Relaxed structures: F-43m InP(111)B on P-3m1 CaCd2P2(0001)

4 cells of InP(111)B on 4 of CaCd2P2(0001), with [01-1] along [11-20]; the film is strained by +2.8% and +2.8% in the plane and −1.6% along its normal. The learned potential PET-MAD placed the film on the substrate, for up to three pairs of terminations. DFT then relaxed up to 6 Å on each side of the interface, with the rest of the substrate held and the rest of the film rigid, and the same atoms of each slab alone.

The interface (16 Ca, 32 Cd, 28 In and 60 P atoms), relaxed in r2SCAN+rVV10:
136
Lattice="8.5548 0 0 -4.2774 7.4086 0 0 0 64" pbc="T T F"
Cd 2.136 1.237 7.584
Cd 6.413 1.237 7.584
Cd -0.003 4.941 7.584
Cd 4.275 4.941 7.584
P -0.004 2.471 8.123
P 4.274 2.471 8.123
P -2.143 6.176 8.123
P 2.135 6.176 8.123
Ca 0 0.002 9.906
Ca 4.278 0.002 9.906
Ca -2.138 3.706 9.906
Ca 2.139 3.706 9.906
P 2.139 1.235 11.565
P 6.416 1.235 11.565
P 0 4.939 11.565
P 4.277 4.939 11.565
Cd 0 2.47 12.401
Cd 4.277 2.47 12.401
Cd -2.139 6.174 12.401
Cd 2.139 6.174 12.401
Cd 2.139 1.235 14.333
Cd 6.416 1.235 14.333
Cd 0 4.939 14.333
Cd 4.277 4.939 14.333
P 0 2.47 15.192
P 4.277 2.47 15.192
P -2.139 6.174 15.192
P 2.139 6.174 15.192
Ca 0 0 16.872
Ca 4.277 0 16.872
Ca -2.139 3.704 16.872
Ca 2.139 3.704 16.872
P 2.139 1.235 18.553
P 6.416 1.235 18.553
P 0 4.939 18.553
P 4.277 4.939 18.553
Cd 0 2.47 19.412
Cd 4.277 2.47 19.412
Cd -2.139 6.174 19.412
Cd 2.139 6.174 19.412
Cd 2.139 1.235 21.344
Cd 6.416 1.235 21.344
Cd 0 4.939 21.344
Cd 4.277 4.939 21.344
P 0 2.47 22.203
P 4.277 2.47 22.203
P -2.139 6.174 22.203
P 2.139 6.174 22.203
Ca 0 0 23.883
Ca 4.277 0 23.883
Ca -2.139 3.704 23.883
Ca 2.139 3.704 23.883
P 2.139 1.235 25.564
P 6.416 1.235 25.564
P 0 4.939 25.564
P 4.277 4.939 25.564
Cd 0 2.47 26.423
Cd 4.277 2.47 26.423
Cd -2.139 6.174 26.423
Cd 2.139 6.174 26.423
Cd 2.139 1.235 28.355
Cd 6.416 1.235 28.355
Cd 0 4.939 28.355
Cd 4.277 4.939 28.355
P -0.002 2.464 29.183
P 4.287 2.464 29.183
P -2.135 6.172 29.164
P 2.142 6.178 29.182
Ca 2.14 3.704 30.843
Ca -2.137 3.764 30.896
Ca -4.228 7.38 30.9
Ca -0.051 7.378 30.896
P 6.406 1.241 32.444
P 2.135 1.197 32.53
P -0.041 4.963 32.528
P 4.309 4.962 32.53
Cd 0.221 2.601 33.415
Cd 4.066 2.591 33.409
Cd 2.136 5.918 33.414
Cd -2.139 6.174 33.534
In 6.422 1.231 34.891
P -2.146 6.178 36.125
P -0.089 2.423 36.157
P 4.358 2.422 36.153
P 2.134 6.274 36.156
In 2.13 3.709 36.869
In -2.144 3.81 37.08
In -4.196 7.362 37.079
In -0.095 7.36 37.08
P 2.134 3.707 39.487
P 4.269 0.003 39.619
P 8.55 0.003 39.619
P 6.409 3.71 39.619
In 2.132 1.239 40.374
In 6.409 1.239 40.374
In -0.007 4.943 40.374
In 4.271 4.943 40.374
P 2.132 1.239 42.927
P 6.409 1.239 42.927
P -0.007 4.943 42.927
P 4.271 4.943 42.927
In -0.007 2.473 43.718
In 4.271 2.473 43.718
In -2.145 6.178 43.718
In 2.132 6.178 43.718
P -0.007 2.474 46.271
P 4.271 2.474 46.271
P -2.146 6.178 46.271
P 2.132 6.178 46.271
In 4.271 0.004 47.061
In 8.548 0.004 47.061
In 2.132 3.708 47.061
In 6.409 3.708 47.061
P 4.271 0.004 49.614
P 8.548 0.004 49.614
P 2.132 3.708 49.614
P 6.409 3.708 49.614
In 2.132 1.239 50.405
In 6.409 1.239 50.405
In -0.007 4.943 50.405
In 4.271 4.943 50.405
P 2.136 1.248 52.956
P 6.413 1.243 52.96
P 0.002 4.944 52.956
P 4.27 4.945 52.956
In -2.141 6.183 53.702
In 0.011 2.486 53.776
In 4.26 2.487 53.775
In 2.135 6.165 53.776
P -2.137 6.183 56.313
P 0.203 2.596 56.368
P 4.077 2.598 56.366
P 2.136 5.956 56.369
In 4.43 0.102 56.465
In 8.401 0.098 56.462
In 6.416 3.533 56.464

The strained slab of F-43m InP(111)B alone (28 In and 28 P atoms), relaxed in r2SCAN+rVV10:
56
Lattice="8.5548 0 0 -4.2774 7.4086 0 0 0 34.56" pbc="T T F"
In 6.423 1.231 6.56
P -2.147 6.179 7.545
P -0.137 2.4 7.808
P 4.416 2.39 7.8
P 2.132 6.328 7.809
In 2.141 3.703 8.252
In -2.142 3.898 8.675
In -4.119 7.318 8.681
In -0.169 7.314 8.675
P 2.134 3.709 10.946
P 4.267 0.004 11.204
P 8.551 0.004 11.21
P 6.409 3.714 11.204
In 2.131 1.241 11.922
In 6.408 1.241 11.922
In -0.008 4.945 11.922
In 4.27 4.945 11.922
P 2.131 1.241 14.476
P 6.408 1.241 14.476
P -0.008 4.945 14.476
P 4.269 4.945 14.476
In -0.008 2.476 15.266
In 4.27 2.476 15.266
In -2.146 6.18 15.266
In 2.131 6.18 15.266
P -0.008 2.476 17.819
P 4.269 2.476 17.819
P -2.147 6.18 17.819
P 2.131 6.18 17.819
In 4.27 0.006 18.61
In 8.547 0.006 18.61
In 2.131 3.711 18.61
In 6.408 3.711 18.61
P 4.269 0.006 21.163
P 8.547 0.006 21.163
P 2.131 3.711 21.163
P 6.408 3.711 21.163
In 2.131 1.241 21.953
In 6.408 1.241 21.953
In -0.008 4.945 21.953
In 4.27 4.945 21.953
P 6.412 1.245 24.509
P 2.135 1.251 24.504
P 0.001 4.946 24.504
P 4.269 4.947 24.504
In 0.01 2.488 25.324
In 4.259 2.49 25.324
In -2.142 6.185 25.25
In 2.134 6.167 25.325
P 0.201 2.598 27.916
P 4.075 2.6 27.915
P 2.135 5.958 27.918
P -2.139 6.185 27.862
In 4.429 0.104 28.013
In 8.399 0.101 28.011
In 6.415 3.535 28.012

The interface (16 Ca, 32 Cd, 28 In and 60 P atoms), relaxed in r2SCAN+rVV10:
136
Lattice="8.5548 0 0 -4.2774 7.4086 0 0 0 64" pbc="T T F"
Cd 2.136 1.237 6.582
Cd 6.413 1.237 6.582
Cd -0.003 4.941 6.582
Cd 4.275 4.941 6.582
P -0.004 2.471 7.121
P 4.274 2.471 7.121
P -2.143 6.176 7.121
P 2.135 6.176 7.121
Ca 0 0.002 8.905
Ca 4.278 0.002 8.905
Ca -2.138 3.706 8.905
Ca 2.139 3.706 8.905
P 2.139 1.235 10.563
P 6.416 1.235 10.563
P 0 4.939 10.563
P 4.277 4.939 10.563
Cd 0 2.47 11.4
Cd 4.277 2.47 11.4
Cd -2.139 6.174 11.4
Cd 2.139 6.174 11.4
Cd 2.139 1.235 13.331
Cd 6.416 1.235 13.331
Cd 0 4.939 13.331
Cd 4.277 4.939 13.331
P 0 2.47 14.191
P 4.277 2.47 14.191
P -2.139 6.174 14.191
P 2.139 6.174 14.191
Ca 0 0 15.871
Ca 4.277 0 15.871
Ca -2.139 3.704 15.871
Ca 2.139 3.704 15.871
P 2.139 1.235 17.551
P 6.416 1.235 17.551
P 0 4.939 17.551
P 4.277 4.939 17.551
Cd 0 2.47 18.411
Cd 4.277 2.47 18.411
Cd -2.139 6.174 18.411
Cd 2.139 6.174 18.411
Cd 2.139 1.235 20.342
Cd 6.416 1.235 20.342
Cd 0 4.939 20.342
Cd 4.277 4.939 20.342
P 0 2.47 21.201
P 4.277 2.47 21.201
P -2.139 6.174 21.201
P 2.139 6.174 21.201
Ca 0 0 22.882
Ca 4.277 0 22.882
Ca -2.139 3.704 22.882
Ca 2.139 3.704 22.882
P 2.139 1.235 24.562
P 6.416 1.235 24.562
P 0 4.939 24.562
P 4.277 4.939 24.562
Cd 0 2.47 25.421
Cd 4.277 2.47 25.421
Cd -2.139 6.174 25.421
Cd 2.139 6.174 25.421
Cd 2.139 1.235 27.353
Cd 6.416 1.235 27.353
Cd 0 4.939 27.353
Cd 4.277 4.939 27.353
P 0.005 2.462 28.169
P 4.282 2.467 28.164
P -2.138 6.174 28.168
P 2.148 6.174 28.169
Ca -2.126 3.715 29.905
Ca 2.124 3.714 29.913
Ca -4.27 7.405 29.943
Ca -0.002 7.394 29.905
P -0.008 4.945 31.491
P 2.146 1.245 31.562
P 6.412 1.239 31.553
P 4.273 4.929 31.562
Cd 4.292 2.462 32.271
Cd 0.01 2.486 32.404
Cd -2.115 6.162 32.414
Cd 2.13 6.159 32.404
P -0.073 2.573 34.995
P -2.164 6.19 35.008
P 2.014 6.19 34.995
In 1.826 1.15 35.89
In 6.623 1.118 35.891
In -0.076 4.985 35.929
In 4.196 5.255 35.889
P 2.063 1.292 38.438
P 6.311 1.298 38.429
P 4.193 4.979 38.438
P -0.08 4.988 38.478
In 4.187 0.041 39.24
In 8.462 0.056 39.239
In 2.048 3.759 39.242
In 6.338 3.765 39.24
P 4.189 0.055 41.8
P 8.467 0.055 41.8
P 2.05 3.76 41.8
P 6.328 3.76 41.8
In -0.088 2.524 42.59
In 4.189 2.524 42.59
In -2.227 6.229 42.59
In 2.051 6.229 42.59
P -0.088 2.525 45.143
P 4.189 2.525 45.143
P -2.227 6.229 45.143
P 2.05 6.229 45.143
In 2.051 1.29 45.934
In 6.328 1.29 45.934
In -0.088 4.994 45.934
In 4.189 4.994 45.934
P 2.05 1.29 48.487
P 6.328 1.29 48.487
P -0.088 4.995 48.487
P 4.189 4.995 48.487
In 4.189 0.055 49.277
In 8.467 0.055 49.277
In 2.051 3.759 49.277
In 6.328 3.759 49.277
P 4.189 0.055 51.83
P 8.467 0.055 51.83
P 2.05 3.76 51.83
P 6.328 3.76 51.83
In -0.088 2.529 52.526
In -2.224 6.227 52.525
In 2.047 6.229 52.52
In 4.189 2.527 52.877
P -0.084 2.545 55.064
P -2.208 6.219 55.063
P 2.042 6.221 55.059
In -0.083 4.997 55.289
P 4.189 2.522 55.614
In 1.822 1.156 56.146
In 6.556 1.16 56.147
In 4.19 5.247 56.145
P 8.464 0.049 57.672

The strained slab of F-43m InP(111)B alone (28 In and 28 P atoms), relaxed in r2SCAN+rVV10:
56
Lattice="8.5548 0 0 -4.2774 7.4086 0 0 0 35.84" pbc="T T F"
P -0.129 2.612 6.538
P -2.205 6.221 6.536
P 1.959 6.226 6.537
In 1.552 1.049 7.573
In 6.753 1.048 7.578
In -0.123 5.02 7.567
In 4.153 5.552 7.575
P 2.051 1.332 10.075
P 6.262 1.333 10.079
P -0.12 5.019 10.125
P 4.158 4.982 10.077
In 4.156 0.057 10.877
In 8.433 0.081 10.878
In 1.999 3.794 10.877
In 6.315 3.796 10.877
P 4.166 0.074 13.437
P 8.443 0.074 13.437
P 2.027 3.778 13.437
P 6.305 3.778 13.437
In -0.111 2.543 14.227
In 4.166 2.543 14.227
In -2.25 6.247 14.227
In 2.027 6.247 14.227
P -0.111 2.543 16.78
P 4.166 2.543 16.78
P -2.25 6.248 16.78
P 2.027 6.248 16.78
In 2.027 1.308 17.571
In 6.305 1.308 17.571
In -0.111 5.013 17.571
In 4.166 5.013 17.571
P 2.027 1.309 20.124
P 6.305 1.309 20.124
P -0.111 5.013 20.124
P 4.166 5.013 20.124
In 4.166 0.074 20.914
In 8.444 0.074 20.914
In 2.027 3.778 20.914
In 6.305 3.778 20.914
P 4.166 0.074 23.467
P 8.443 0.074 23.467
P 2.027 3.778 23.467
P 6.305 3.778 23.467
In -0.112 2.547 24.163
In -2.247 6.246 24.162
In 2.024 6.247 24.157
In 4.166 2.545 24.514
P -0.107 2.563 26.701
P -2.231 6.238 26.7
P 2.019 6.24 26.697
In -0.106 5.016 26.926
P 4.166 2.541 27.251
In 1.799 1.175 27.783
In 6.533 1.178 27.784
In 4.167 5.266 27.783
P 8.441 0.068 29.309
